Relaxed surfaces of Y3AgO6 (P-1)

Miller indices refer to the conventional cell with roughly a = 3.6 Å, b = 5.5 Å, c = 7.0 Å, alpha = 90.2°, beta = 102.7°, gamma = 91.2°. A slab's termination, or an adsorbate's site, needn't be the most stable one. Unless it was free, the lattice is the bulk crystal's, which may come from another functional.

A (1-10) slab (4 Ag, 24 O and 12 Y atoms), relaxed in r2SCAN:
40
Lattice="6.5154 0 0 -0.8646 6.9621 0 0 0 26.1823" pbc="T T F"
O 2.01 4.588 7.659
O 5.339 6.375 7.928
O 3.462 2.379 8.237
Y 4.078 4.652 8.439
Ag 1.539 2.902 8.589
Y 0.857 6.162 8.725
Y 5.222 1.196 8.884
O -0.343 3.613 9.006
O 3.075 6.471 9.459
O 0.998 1.218 9.573
O 3.845 4.044 10.647
O 0.741 5.743 10.855
O 5.195 1.688 11.141
Y -0.493 3.994 11.356
Ag 3.328 2.354 11.585
Y 2.909 5.849 11.627
Y 0.648 0.671 11.827
O 1.476 2.995 12.048
O 5.05 5.887 12.393
O 2.834 0.702 12.585
O 5.712 3.435 13.597
O 2.632 5.212 13.789
O 0.556 1.142 14.134
Y 1.384 3.466 14.355
Ag 5.218 1.783 14.597
Y 4.773 5.251 14.556
Y 2.525 0.143 14.827
O 3.351 2.45 15.042
O 0.426 5.356 15.327
O 4.702 0.093 15.535
O 1.033 2.919 16.61
O 4.607 4.628 16.723
O 2.374 0.525 17.176
Y 3.325 2.941 17.298
Y 0.309 4.938 17.457
Ag 0.493 1.235 17.593
Y 3.604 6.447 17.743
O 5.084 1.759 17.945
O 2.343 4.725 18.254
O 5.672 6.512 18.523
